Relaxed structures from a DFT study of these cases:
- a 2-atom Ru cluster on bare MgO(100)
- a single Ru adatom on bare MgO(100)
- a 3-atom Ru cluster on bare MgO(100)
- a 4-atom Ru cluster on bare MgO(100)
- a 5-atom Ru cluster on bare MgO(100)
- a 6-atom Ru cluster on bare MgO(100)

They can include metastable forms and reference structures, such as a clean host or a free molecule. Learned potentials proposed many of the starting structures, and made any amorphous part.

A slab (Mg48O48Ru, net moment 2 μB), relaxed in r2SCAN+rVV10 with the first 32 atoms held:
97
Lattice="11.8655 0 0 0 11.8655 0 0 0 22.7" pbc="T T F"
O 1.465 1.476 2
O 4.431 1.476 2
O 7.398 1.476 2
O 10.364 1.476 2
Mg 2.948 2.96 2.04
Mg 5.915 2.96 2.04
Mg 8.881 2.96 2.04
Mg 11.847 2.96 2.04
O 1.465 4.443 2
O 4.431 4.443 2
O 7.398 4.443 2
O 10.364 4.443 2
Mg 2.948 5.926 2.04
Mg 5.915 5.926 2.04
Mg 8.881 5.926 2.04
Mg 11.847 5.926 2.04
O 1.465 7.409 2
O 4.431 7.409 2
O 7.398 7.409 2
O 10.364 7.409 2
Mg 2.948 8.892 2.04
Mg 5.915 8.892 2.04
Mg 8.881 8.892 2.04
Mg 11.847 8.892 2.04
O 1.465 10.376 2
O 4.431 10.376 2
O 7.398 10.376 2
O 10.364 10.376 2
Mg 2.948 11.859 2.04
Mg 5.915 11.859 2.04
Mg 8.881 11.859 2.04
Mg 11.847 11.859 2.04
Mg 1.465 1.476 4.116
Mg 4.433 1.476 4.118
Mg 7.398 1.476 4.117
Mg 10.363 1.476 4.118
O 2.95 2.959 4.116
O 5.916 2.958 4.117
O 8.88 2.958 4.117
O 11.845 2.959 4.116
Mg 1.465 4.444 4.129
Mg 4.434 4.44 4.119
Mg 7.398 4.441 4.118
Mg 10.362 4.44 4.119
O 2.94 5.934 4.14
O 5.915 5.923 4.116
O 8.88 5.923 4.116
O 11.855 5.934 4.14
Mg 1.465 7.411 4.098
Mg 4.43 7.409 4.129
Mg 7.398 7.409 4.116
Mg 10.366 7.409 4.13
O 2.942 8.885 4.139
O 5.915 8.895 4.116
O 8.88 8.895 4.116
O 11.854 8.885 4.139
Mg 1.465 10.373 4.13
Mg 4.435 10.379 4.118
Mg 7.398 10.377 4.118
Mg 10.361 10.379 4.118
O 2.951 11.859 4.117
O 5.916 11.86 4.117
O 8.879 11.86 4.117
O 11.845 11.859 4.117
Mg 2.947 0.003 6.199
Mg 11.848 0.003 6.2
O 1.465 1.477 6.235
O 4.432 1.476 6.237
O 7.398 1.476 6.239
O 10.364 1.476 6.237
Mg 2.947 2.949 6.198
Mg 11.848 2.949 6.198
Mg 5.917 2.957 6.2
Mg 8.878 2.957 6.2
O 1.465 4.43 6.221
O 4.445 4.428 6.237
O 7.398 4.442 6.237
O 10.351 4.428 6.237
Mg 3 5.87 6.248
Mg 5.924 5.927 6.198
Mg 8.871 5.927 6.198
Mg 11.796 5.87 6.248
O 4.446 7.407 6.218
O 7.398 7.409 6.234
O 10.35 7.407 6.218
Mg 3.01 8.949 6.248
Mg 5.925 8.891 6.198
Mg 8.87 8.891 6.198
Mg 11.786 8.949 6.248
O 1.465 10.389 6.222
O 4.448 10.391 6.235
O 7.398 10.376 6.237
O 10.347 10.391 6.235
Mg 5.918 11.862 6.199
Mg 8.878 11.862 6.2
O 1.465 7.413 6.28
Ru 1.466 7.497 8.23

A slab (Mg48O48Ru, net moment 2 μB), relaxed in PBEsol with the first 32 atoms held:
97
Lattice="11.8655 0 0 0 11.8655 0 0 0 22.7" pbc="T T F"
O 1.465 1.476 2
O 4.431 1.476 2
O 7.398 1.476 2
O 10.364 1.476 2
Mg 2.948 2.96 2.04
Mg 5.915 2.96 2.04
Mg 8.881 2.96 2.04
Mg 11.847 2.96 2.04
O 1.465 4.443 2
O 4.431 4.443 2
O 7.398 4.443 2
O 10.364 4.443 2
Mg 2.948 5.926 2.04
Mg 5.915 5.926 2.04
Mg 8.881 5.926 2.04
Mg 11.847 5.926 2.04
O 1.465 7.409 2
O 4.431 7.409 2
O 7.398 7.409 2
O 10.364 7.409 2
Mg 2.948 8.892 2.04
Mg 5.915 8.892 2.04
Mg 8.881 8.892 2.04
Mg 11.847 8.892 2.04
O 1.465 10.376 2
O 4.431 10.376 2
O 7.398 10.376 2
O 10.364 10.376 2
Mg 2.948 11.859 2.04
Mg 5.915 11.859 2.04
Mg 8.881 11.859 2.04
Mg 11.847 11.859 2.04
Mg 1.465 1.476 4.128
Mg 4.433 1.476 4.131
Mg 7.398 1.476 4.13
Mg 10.362 1.476 4.131
O 2.951 2.959 4.129
O 5.916 2.958 4.13
O 8.879 2.958 4.13
O 11.844 2.959 4.129
Mg 1.465 4.446 4.146
Mg 4.434 4.441 4.133
Mg 7.398 4.441 4.132
Mg 10.362 4.441 4.133
O 5.915 5.922 4.129
O 8.88 5.922 4.129
Mg 1.465 7.41 4.103
Mg 4.428 7.409 4.147
Mg 7.398 7.409 4.129
Mg 10.367 7.409 4.147
O 5.915 8.895 4.129
O 8.88 8.895 4.129
Mg 1.465 10.372 4.148
Mg 4.434 10.378 4.132
Mg 7.398 10.377 4.131
Mg 10.361 10.378 4.133
O 2.951 11.859 4.13
O 5.917 11.861 4.13
O 8.879 11.861 4.13
O 11.844 11.859 4.13
O 2.94 5.934 4.158
O 11.856 5.934 4.158
O 2.941 8.884 4.158
O 11.854 8.884 4.158
Mg 2.947 0.006 6.223
Mg 11.848 0.006 6.223
Mg 2.948 2.946 6.222
Mg 11.848 2.946 6.222
Mg 5.918 2.956 6.225
Mg 8.877 2.956 6.225
O 1.465 4.425 6.248
Mg 5.926 5.926 6.223
Mg 8.869 5.926 6.223
O 4.45 7.408 6.248
O 10.345 7.407 6.248
Mg 5.928 8.891 6.222
Mg 8.867 8.891 6.222
Mg 5.919 11.863 6.224
Mg 8.877 11.863 6.224
O 1.465 1.478 6.264
O 4.432 1.476 6.267
O 7.398 1.476 6.269
O 10.363 1.476 6.267
O 4.449 4.423 6.268
O 7.398 4.442 6.267
O 10.346 4.423 6.268
Mg 3.01 5.859 6.291
Mg 11.786 5.859 6.291
O 1.465 7.414 6.297
O 7.398 7.409 6.264
Mg 3.019 8.96 6.292
Mg 11.777 8.96 6.292
O 1.465 10.396 6.25
O 4.453 10.396 6.267
O 7.398 10.376 6.266
O 10.343 10.396 6.267
Ru 1.466 7.459 8.185

A slab (Mg48O48Ru, net moment 2 μB), relaxed in rev-vdW-DF2 with the first 32 atoms held:
97
Lattice="11.8655 0 0 0 11.8655 0 0 0 22.7" pbc="T T F"
O 1.465 1.476 2
O 4.431 1.476 2
O 7.398 1.476 2
O 10.364 1.476 2
Mg 2.948 2.96 2.04
Mg 5.915 2.96 2.04
Mg 8.881 2.96 2.04
Mg 11.847 2.96 2.04
O 1.465 4.443 2
O 4.431 4.443 2
O 7.398 4.443 2
O 10.364 4.443 2
Mg 2.948 5.926 2.04
Mg 5.915 5.926 2.04
Mg 8.881 5.926 2.04
Mg 11.847 5.926 2.04
O 1.465 7.409 2
O 4.431 7.409 2
O 7.398 7.409 2
O 10.364 7.409 2
Mg 2.948 8.892 2.04
Mg 5.915 8.892 2.04
Mg 8.881 8.892 2.04
Mg 11.847 8.892 2.04
O 1.465 10.376 2
O 4.431 10.376 2
O 7.398 10.376 2
O 10.364 10.376 2
Mg 2.948 11.859 2.04
Mg 5.915 11.859 2.04
Mg 8.881 11.859 2.04
Mg 11.847 11.859 2.04
Mg 1.465 1.476 4.145
Mg 4.433 1.476 4.147
Mg 7.398 1.476 4.146
Mg 10.362 1.476 4.148
O 2.951 2.959 4.146
O 5.916 2.958 4.148
O 8.88 2.958 4.148
O 11.845 2.959 4.146
Mg 4.433 4.441 4.149
Mg 7.398 4.441 4.148
Mg 10.362 4.441 4.15
O 5.915 5.923 4.146
O 8.88 5.923 4.146
Mg 1.465 7.411 4.123
Mg 7.398 7.409 4.145
O 5.915 8.895 4.146
O 8.88 8.895 4.146
Mg 4.434 10.378 4.149
Mg 7.398 10.377 4.147
Mg 10.362 10.378 4.149
O 2.951 11.859 4.147
O 5.916 11.86 4.147
O 8.879 11.86 4.147
O 11.845 11.859 4.147
Mg 1.465 4.445 4.162
O 2.939 5.934 4.173
O 11.856 5.934 4.173
Mg 4.429 7.409 4.162
Mg 10.366 7.409 4.162
O 2.941 8.884 4.172
O 11.855 8.884 4.172
Mg 1.465 10.373 4.164
Mg 2.948 0.004 6.261
Mg 11.848 0.004 6.261
O 1.465 1.477 6.294
O 4.432 1.476 6.296
O 7.398 1.476 6.298
O 10.363 1.476 6.296
Mg 2.948 2.948 6.259
Mg 11.848 2.948 6.259
Mg 5.918 2.956 6.262
Mg 8.878 2.956 6.262
O 1.465 4.429 6.278
O 4.446 4.426 6.297
O 7.398 4.442 6.296
O 10.349 4.426 6.297
Mg 3.001 5.867 6.319
Mg 5.924 5.926 6.259
Mg 8.871 5.926 6.259
Mg 11.794 5.867 6.319
O 1.465 7.413 6.35
O 4.445 7.407 6.275
O 7.398 7.409 6.293
O 10.35 7.407 6.275
Mg 5.926 8.891 6.259
Mg 8.87 8.891 6.259
Mg 3.012 8.952 6.32
Mg 11.784 8.952 6.32
O 1.465 10.389 6.28
O 4.45 10.393 6.295
O 7.398 10.376 6.295
O 10.345 10.393 6.295
Mg 5.918 11.862 6.261
Mg 8.877 11.862 6.261
Ru 1.466 7.479 8.292

A slab (Mg48O48Ru2, net moment 4 μB), relaxed in r2SCAN+rVV10 with the first 32 atoms held:
98
Lattice="11.8655 0 0 0 11.8655 0 0 0 22.7" pbc="T T F"
O 1.465 1.476 2
O 4.431 1.476 2
O 7.398 1.476 2
O 10.364 1.476 2
Mg 2.948 2.96 2.04
Mg 5.915 2.96 2.04
Mg 8.881 2.96 2.04
Mg 11.847 2.96 2.04
O 1.465 4.443 2
O 4.431 4.443 2
O 7.398 4.443 2
O 10.364 4.443 2
Mg 2.948 5.926 2.04
Mg 5.915 5.926 2.04
Mg 8.881 5.926 2.04
Mg 11.847 5.926 2.04
O 1.465 7.409 2
O 4.431 7.409 2
O 7.398 7.409 2
O 10.364 7.409 2
Mg 2.948 8.892 2.04
Mg 5.915 8.892 2.04
Mg 8.881 8.892 2.04
Mg 11.847 8.892 2.04
O 1.465 10.376 2
O 4.431 10.376 2
O 7.398 10.376 2
O 10.364 10.376 2
Mg 2.948 11.859 2.04
Mg 5.915 11.859 2.04
Mg 8.881 11.859 2.04
Mg 11.847 11.859 2.04
Mg 1.452 1.492 4.104
Mg 4.444 1.491 4.104
Mg 7.399 1.475 4.125
Mg 10.363 1.475 4.125
O 2.948 2.964 4.106
O 5.922 2.963 4.108
O 8.881 2.957 4.117
O 11.84 2.963 4.108
Mg 1.462 4.443 4.111
Mg 4.434 4.443 4.111
Mg 7.402 4.443 4.115
Mg 10.36 4.443 4.115
O 2.948 5.922 4.106
O 5.922 5.923 4.108
O 8.881 5.928 4.117
O 11.84 5.923 4.108
Mg 1.452 7.394 4.104
Mg 4.445 7.394 4.104
Mg 7.399 7.411 4.125
Mg 10.363 7.411 4.125
O 2.948 8.891 4.118
O 5.903 8.902 4.136
O 8.881 8.895 4.123
O 11.859 8.902 4.136
Mg 1.473 10.376 4.125
Mg 4.424 10.376 4.125
Mg 7.393 10.376 4.132
Mg 10.369 10.376 4.131
O 5.902 11.849 4.136
O 11.859 11.849 4.136
O 2.948 11.86 4.118
O 8.881 11.856 4.123
Mg 5.916 0.013 6.238
Mg 11.846 0.013 6.238
Mg 2.947 0.153 6.152
O 1.45 1.513 6.193
O 4.446 1.513 6.193
O 7.399 1.479 6.238
O 10.362 1.478 6.238
Mg 2.948 2.989 6.191
Mg 5.919 2.969 6.192
Mg 8.88 2.961 6.2
Mg 11.843 2.969 6.192
O 1.463 4.443 6.223
O 4.433 4.443 6.223
O 7.399 4.443 6.23
O 10.363 4.443 6.23
Mg 2.948 5.897 6.191
Mg 5.919 5.917 6.192
Mg 8.881 5.924 6.2
Mg 11.843 5.917 6.192
O 1.45 7.373 6.193
O 4.446 7.373 6.193
O 7.399 7.407 6.238
O 10.363 7.407 6.238
Mg 2.947 8.734 6.152
Mg 5.916 8.872 6.238
Mg 8.881 8.892 6.208
Mg 11.846 8.872 6.238
O 7.384 10.376 6.245
O 10.378 10.375 6.245
Mg 8.881 11.859 6.208
O 1.521 10.375 6.327
O 4.377 10.375 6.328
Ru 2.957 10.379 8.133
Ru 2.988 10.391 10.268

A slab (Mg48O48Ru2, net moment 6 μB), relaxed in r2SCAN+rVV10 with the first 32 atoms held:
98
Lattice="11.8655 0 0 0 11.8655 0 0 0 22.7" pbc="T T F"
O 1.465 1.476 2
O 4.431 1.476 2
O 7.398 1.476 2
O 10.364 1.476 2
Mg 2.948 2.96 2.04
Mg 5.915 2.96 2.04
Mg 8.881 2.96 2.04
Mg 11.847 2.96 2.04
O 1.465 4.443 2
O 4.431 4.443 2
O 7.398 4.443 2
O 10.364 4.443 2
Mg 2.948 5.926 2.04
Mg 5.915 5.926 2.04
Mg 8.881 5.926 2.04
Mg 11.847 5.926 2.04
O 1.465 7.409 2
O 4.431 7.409 2
O 7.398 7.409 2
O 10.364 7.409 2
Mg 2.948 8.892 2.04
Mg 5.915 8.892 2.04
Mg 8.881 8.892 2.04
Mg 11.847 8.892 2.04
O 1.465 10.376 2
O 4.431 10.376 2
O 7.398 10.376 2
O 10.364 10.376 2
Mg 2.948 11.859 2.04
Mg 5.915 11.859 2.04
Mg 8.881 11.859 2.04
Mg 11.847 11.859 2.04
Mg 1.465 1.478 4.116
Mg 4.427 1.48 4.116
Mg 7.397 1.478 4.122
Mg 10.369 1.48 4.116
O 2.946 2.96 4.115
O 5.912 2.96 4.115
O 8.883 2.96 4.115
O 11.849 2.96 4.114
Mg 1.465 4.441 4.116
Mg 4.426 4.439 4.116
Mg 7.398 4.441 4.122
Mg 10.368 4.44 4.117
O 2.947 5.922 4.114
O 5.918 5.931 4.127
O 8.876 5.931 4.128
O 11.85 5.921 4.111
Mg 1.465 7.407 4.115
Mg 4.426 7.406 4.121
Mg 7.398 7.409 4.12
Mg 10.37 7.405 4.119
O 2.948 8.891 4.112
O 11.848 8.893 4.112
Mg 1.465 10.378 4.115
Mg 4.426 10.38 4.119
Mg 7.398 10.375 4.12
Mg 10.369 10.38 4.122
O 2.946 11.863 4.111
O 5.919 11.854 4.128
O 8.877 11.854 4.127
O 11.848 11.862 4.114
O 5.927 8.892 4.152
O 8.869 8.892 4.152
Mg 5.877 0.036 6.216
Mg 8.92 0.041 6.212
O 1.465 1.477 6.232
O 4.423 1.486 6.23
O 7.398 1.484 6.227
O 10.373 1.486 6.231
Mg 2.944 2.959 6.2
Mg 5.916 2.958 6.202
Mg 8.88 2.961 6.202
Mg 11.852 2.96 6.2
O 1.465 4.442 6.232
O 4.423 4.433 6.231
O 7.397 4.435 6.227
O 10.373 4.433 6.23
Mg 2.938 5.923 6.2
Mg 5.876 5.879 6.212
Mg 8.918 5.883 6.217
Mg 11.857 5.923 6.197
O 1.466 7.408 6.228
O 4.41 7.394 6.219
O 10.391 7.393 6.205
Mg 0.002 8.892 6.198
Mg 2.929 8.893 6.198
O 1.464 10.376 6.228
O 4.405 10.392 6.205
O 10.385 10.391 6.219
Mg 2.938 11.862 6.197
Mg 11.858 11.862 6.199
O 7.385 7.352 6.285
Mg 5.805 8.895 6.255
Mg 8.991 8.89 6.255
O 7.41 10.433 6.285
Ru 7.526 7.767 8.366
Ru 7.269 10.018 8.366

A slab (Mg48O48Ru2, net moment 6 μB), relaxed in r2SCAN+rVV10 with the first 32 atoms held:
98
Lattice="11.8655 0 0 0 11.8655 0 0 0 22.7" pbc="T T F"
O 1.465 1.476 2
O 4.431 1.476 2
O 7.398 1.476 2
O 10.364 1.476 2
Mg 2.948 2.96 2.04
Mg 5.915 2.96 2.04
Mg 8.881 2.96 2.04
Mg 11.847 2.96 2.04
O 1.465 4.443 2
O 4.431 4.443 2
O 7.398 4.443 2
O 10.364 4.443 2
Mg 2.948 5.926 2.04
Mg 5.915 5.926 2.04
Mg 8.881 5.926 2.04
Mg 11.847 5.926 2.04
O 1.465 7.409 2
O 4.431 7.409 2
O 7.398 7.409 2
O 10.364 7.409 2
Mg 2.948 8.892 2.04
Mg 5.915 8.892 2.04
Mg 8.881 8.892 2.04
Mg 11.847 8.892 2.04
O 1.465 10.376 2
O 4.431 10.376 2
O 7.398 10.376 2
O 10.364 10.376 2
Mg 2.948 11.859 2.04
Mg 5.915 11.859 2.04
Mg 8.881 11.859 2.04
Mg 11.847 11.859 2.04
Mg 1.47 1.472 4.123
Mg 4.431 1.474 4.115
Mg 7.392 1.472 4.121
Mg 10.364 1.476 4.121
O 2.949 2.959 4.114
O 5.914 2.961 4.113
Mg 1.471 4.447 4.121
Mg 4.432 4.445 4.115
Mg 7.393 4.447 4.123
Mg 10.364 4.443 4.122
O 2.951 5.931 4.113
O 5.914 5.93 4.115
O 8.885 5.922 4.128
O 11.843 5.922 4.129
Mg 1.469 7.412 4.117
Mg 4.432 7.411 4.117
Mg 7.393 7.413 4.117
Mg 10.365 7.41 4.123
O 2.95 8.892 4.116
O 5.913 8.892 4.116
O 8.879 8.892 4.117
O 11.85 8.892 4.117
Mg 1.47 10.372 4.117
Mg 4.431 10.374 4.117
Mg 7.394 10.373 4.117
Mg 10.364 10.374 4.123
O 2.949 11.855 4.115
O 5.912 11.854 4.113
O 8.885 11.863 4.129
O 11.844 11.863 4.129
O 8.893 2.96 4.154
O 11.835 2.96 4.154
O 1.486 1.461 6.221
O 4.43 1.476 6.23
O 7.37 1.46 6.207
Mg 2.969 2.96 6.2
Mg 5.894 2.959 6.2
O 4.432 4.443 6.23
O 1.493 4.459 6.207
O 7.376 4.458 6.221
Mg 2.959 5.929 6.2
Mg 5.904 5.928 6.202
Mg 0.02 5.97 6.221
Mg 8.843 5.975 6.216
O 1.474 7.418 6.233
O 4.432 7.41 6.234
O 7.389 7.419 6.233
O 10.364 7.418 6.229
Mg 2.952 8.892 6.203
Mg 5.911 8.893 6.203
Mg 8.882 8.894 6.205
Mg 11.846 8.891 6.204
O 1.474 10.366 6.233
O 4.431 10.375 6.234
O 7.389 10.366 6.233
O 10.365 10.367 6.229
Mg 0.02 11.81 6.216
Mg 8.843 11.815 6.221
Mg 2.958 11.856 6.202
Mg 5.904 11.856 6.2
O 10.376 1.417 6.289
Mg 0.095 2.961 6.259
Mg 8.768 2.958 6.259
O 10.352 4.503 6.287
Ru 10.234 1.835 8.369
Ru 10.489 4.085 8.371

A slab (Mg48O48Ru2, net moment 4 μB), relaxed in r2SCAN+rVV10 with the first 32 atoms held:
98
Lattice="11.8655 0 0 0 11.8655 0 0 0 22.7" pbc="T T F"
O 1.465 1.476 2
O 4.431 1.476 2
O 7.398 1.476 2
O 10.364 1.476 2
Mg 2.948 2.96 2.04
Mg 5.915 2.96 2.04
Mg 8.881 2.96 2.04
Mg 11.847 2.96 2.04
O 1.465 4.443 2
O 4.431 4.443 2
O 7.398 4.443 2
O 10.364 4.443 2
Mg 2.948 5.926 2.04
Mg 5.915 5.926 2.04
Mg 8.881 5.926 2.04
Mg 11.847 5.926 2.04
O 1.465 7.409 2
O 4.431 7.409 2
O 7.398 7.409 2
O 10.364 7.409 2
Mg 2.948 8.892 2.04
Mg 5.915 8.892 2.04
Mg 8.881 8.892 2.04
Mg 11.847 8.892 2.04
O 1.465 10.376 2
O 4.431 10.376 2
O 7.398 10.376 2
O 10.364 10.376 2
Mg 2.948 11.859 2.04
Mg 5.915 11.859 2.04
Mg 8.881 11.859 2.04
Mg 11.847 11.859 2.04
Mg 1.452 1.492 4.107
Mg 4.444 1.492 4.107
Mg 7.399 1.475 4.128
Mg 10.363 1.475 4.128
O 2.948 2.964 4.109
O 5.922 2.963 4.111
O 8.881 2.958 4.121
O 11.84 2.963 4.111
Mg 1.462 4.443 4.113
Mg 4.434 4.443 4.113
Mg 7.402 4.443 4.118
Mg 10.36 4.443 4.118
O 2.948 5.922 4.109
O 5.922 5.923 4.111
O 8.881 5.928 4.121
O 11.84 5.923 4.111
Mg 1.452 7.394 4.107
Mg 4.444 7.394 4.107
Mg 7.399 7.411 4.128
Mg 10.363 7.41 4.128
O 2.948 8.891 4.122
O 5.903 8.902 4.139
O 8.881 8.895 4.128
O 11.859 8.902 4.139
Mg 1.473 10.376 4.127
Mg 4.424 10.376 4.126
Mg 7.393 10.376 4.135
Mg 10.369 10.376 4.135
O 5.903 11.849 4.14
O 11.859 11.85 4.139
O 2.948 11.86 4.123
O 8.881 11.856 4.128
Mg 5.917 0.015 6.247
Mg 11.845 0.015 6.245
Mg 2.948 0.157 6.16
O 1.45 1.513 6.198
O 4.446 1.514 6.197
O 7.399 1.479 6.243
O 10.363 1.479 6.243
Mg 2.948 2.989 6.197
Mg 5.918 2.969 6.198
Mg 8.881 2.961 6.208
Mg 11.843 2.969 6.198
O 1.463 4.443 6.227
O 4.433 4.443 6.227
O 7.399 4.443 6.234
O 10.363 4.443 6.234
Mg 2.948 5.896 6.198
Mg 5.918 5.917 6.199
Mg 8.881 5.924 6.208
Mg 11.843 5.917 6.199
O 1.45 7.372 6.198
O 4.446 7.372 6.197
O 7.399 7.406 6.243
O 10.363 7.407 6.243
Mg 2.948 8.73 6.159
Mg 5.917 8.87 6.246
Mg 8.881 8.891 6.216
Mg 11.846 8.871 6.245
Mg 8.881 11.86 6.216
O 1.521 10.375 6.332
O 4.377 10.375 6.332
O 7.384 10.376 6.251
O 10.379 10.376 6.251
Ru 2.962 10.376 8.121
Ru 3.04 10.382 10.255

A slab (Mg48O48Ru2, net moment 6 μB), relaxed in PBEsol with the first 32 atoms held:
98
Lattice="11.8655 0 0 0 11.8655 0 0 0 22.7" pbc="T T F"
O 1.465 1.476 2
O 4.431 1.476 2
O 7.398 1.476 2
O 10.364 1.476 2
Mg 2.948 2.96 2.04
Mg 5.915 2.96 2.04
Mg 8.881 2.96 2.04
Mg 11.847 2.96 2.04
O 1.465 4.443 2
O 4.431 4.443 2
O 7.398 4.443 2
O 10.364 4.443 2
Mg 2.948 5.926 2.04
Mg 5.915 5.926 2.04
Mg 8.881 5.926 2.04
Mg 11.847 5.926 2.04
O 1.465 7.409 2
O 4.431 7.409 2
O 7.398 7.409 2
O 10.364 7.409 2
Mg 2.948 8.892 2.04
Mg 5.915 8.892 2.04
Mg 8.881 8.892 2.04
Mg 11.847 8.892 2.04
O 1.465 10.376 2
O 4.431 10.376 2
O 7.398 10.376 2
O 10.364 10.376 2
Mg 2.948 11.859 2.04
Mg 5.915 11.859 2.04
Mg 8.881 11.859 2.04
Mg 11.847 11.859 2.04
Mg 1.47 1.472 4.136
Mg 4.431 1.474 4.129
Mg 7.393 1.471 4.136
Mg 10.364 1.476 4.131
O 2.948 2.96 4.127
O 5.914 2.96 4.127
Mg 1.47 4.448 4.136
Mg 4.431 4.445 4.129
Mg 7.393 4.448 4.136
Mg 10.364 4.443 4.131
O 2.95 5.93 4.127
O 5.913 5.93 4.127
O 8.886 5.921 4.144
O 11.843 5.921 4.144
Mg 1.468 7.412 4.132
Mg 4.431 7.411 4.13
Mg 7.394 7.412 4.132
Mg 10.364 7.41 4.139
O 2.95 8.892 4.129
O 5.913 8.892 4.129
O 8.879 8.892 4.13
O 11.85 8.892 4.13
Mg 1.468 10.373 4.132
Mg 4.431 10.374 4.13
Mg 7.394 10.373 4.132
Mg 10.364 10.375 4.139
O 2.95 11.855 4.127
O 5.913 11.855 4.127
O 8.886 11.864 4.144
O 11.843 11.864 4.144
O 8.893 2.959 4.167
O 11.835 2.96 4.167
O 1.49 1.461 6.245
O 7.372 1.46 6.245
Mg 2.97 2.96 6.226
Mg 5.893 2.959 6.226
O 1.491 4.459 6.245
O 7.372 4.459 6.245
Mg 2.959 5.93 6.226
Mg 5.904 5.93 6.226
Mg 2.952 8.893 6.227
Mg 5.91 8.892 6.227
Mg 8.881 8.892 6.23
Mg 11.847 8.893 6.23
Mg 2.959 11.855 6.225
Mg 5.903 11.855 6.226
O 10.364 1.423 6.31
O 4.431 1.476 6.26
Mg 0.097 2.96 6.281
Mg 8.765 2.959 6.281
O 4.431 4.444 6.26
O 10.364 4.497 6.31
Mg 0.02 5.973 6.254
Mg 8.843 5.973 6.254
O 1.475 7.42 6.263
O 4.431 7.41 6.264
O 7.388 7.419 6.263
O 10.364 7.418 6.258
O 1.475 10.365 6.263
O 4.431 10.375 6.264
O 7.388 10.365 6.263
O 10.364 10.367 6.258
Mg 0.02 11.812 6.254
Mg 8.843 11.812 6.254
Ru 10.364 1.844 8.366
Ru 10.364 4.077 8.366

A slab (Mg48O48Ru2, net moment 6 μB), relaxed in rev-vdW-DF2 with the first 32 atoms held:
98
Lattice="11.8655 0 0 0 11.8655 0 0 0 22.7" pbc="T T F"
O 1.465 1.476 2
O 4.431 1.476 2
O 7.398 1.476 2
O 10.364 1.476 2
Mg 2.948 2.96 2.04
Mg 5.915 2.96 2.04
Mg 8.881 2.96 2.04
Mg 11.847 2.96 2.04
O 1.465 4.443 2
O 4.431 4.443 2
O 7.398 4.443 2
O 10.364 4.443 2
Mg 2.948 5.926 2.04
Mg 5.915 5.926 2.04
Mg 8.881 5.926 2.04
Mg 11.847 5.926 2.04
O 1.465 7.409 2
O 4.431 7.409 2
O 7.398 7.409 2
O 10.364 7.409 2
Mg 2.948 8.892 2.04
Mg 5.915 8.892 2.04
Mg 8.881 8.892 2.04
Mg 11.847 8.892 2.04
O 1.465 10.376 2
O 4.431 10.376 2
O 7.398 10.376 2
O 10.364 10.376 2
Mg 2.948 11.859 2.04
Mg 5.915 11.859 2.04
Mg 8.881 11.859 2.04
Mg 11.847 11.859 2.04
Mg 4.431 1.474 4.145
Mg 10.364 1.476 4.146
O 2.948 2.96 4.144
O 5.914 2.959 4.144
Mg 4.431 4.445 4.145
Mg 10.364 4.443 4.147
O 2.949 5.93 4.144
O 5.913 5.93 4.144
Mg 1.468 7.412 4.148
Mg 4.431 7.411 4.147
Mg 7.394 7.412 4.148
O 2.95 8.892 4.146
O 5.913 8.892 4.146
O 8.879 8.892 4.147
O 11.849 8.892 4.147
Mg 1.469 10.372 4.147
Mg 4.431 10.374 4.146
Mg 7.394 10.373 4.148
O 2.95 11.855 4.144
O 5.913 11.855 4.144
Mg 1.469 1.473 4.153
Mg 7.394 1.472 4.153
O 8.893 2.959 4.183
O 11.835 2.96 4.183
Mg 1.469 4.447 4.153
Mg 7.393 4.446 4.153
O 8.886 5.921 4.16
O 11.843 5.921 4.16
Mg 10.365 7.41 4.154
Mg 10.364 10.375 4.154
O 8.886 11.864 4.16
O 11.842 11.864 4.16
O 10.363 1.43 6.348
O 1.486 1.462 6.273
O 4.431 1.476 6.29
O 7.377 1.462 6.274
Mg 0.084 2.961 6.316
Mg 2.967 2.96 6.262
Mg 5.896 2.959 6.262
Mg 8.778 2.959 6.316
O 4.431 4.443 6.29
O 1.486 4.457 6.274
O 7.377 4.457 6.273
O 10.365 4.489 6.348
Mg 2.958 5.929 6.263
Mg 5.905 5.929 6.262
Mg 0.018 5.969 6.286
Mg 8.845 5.97 6.282
O 1.474 7.419 6.293
O 4.431 7.41 6.293
O 7.389 7.418 6.292
O 10.364 7.416 6.287
Mg 2.952 8.893 6.264
Mg 5.91 8.892 6.264
Mg 8.882 8.892 6.266
Mg 11.847 8.893 6.266
O 1.474 10.366 6.292
O 4.431 10.375 6.293
O 7.389 10.366 6.292
O 10.364 10.369 6.287
Mg 0.018 11.815 6.282
Mg 8.845 11.816 6.286
Mg 2.958 11.856 6.262
Mg 5.905 11.856 6.263
Ru 10.362 1.831 8.454
Ru 10.366 4.089 8.455
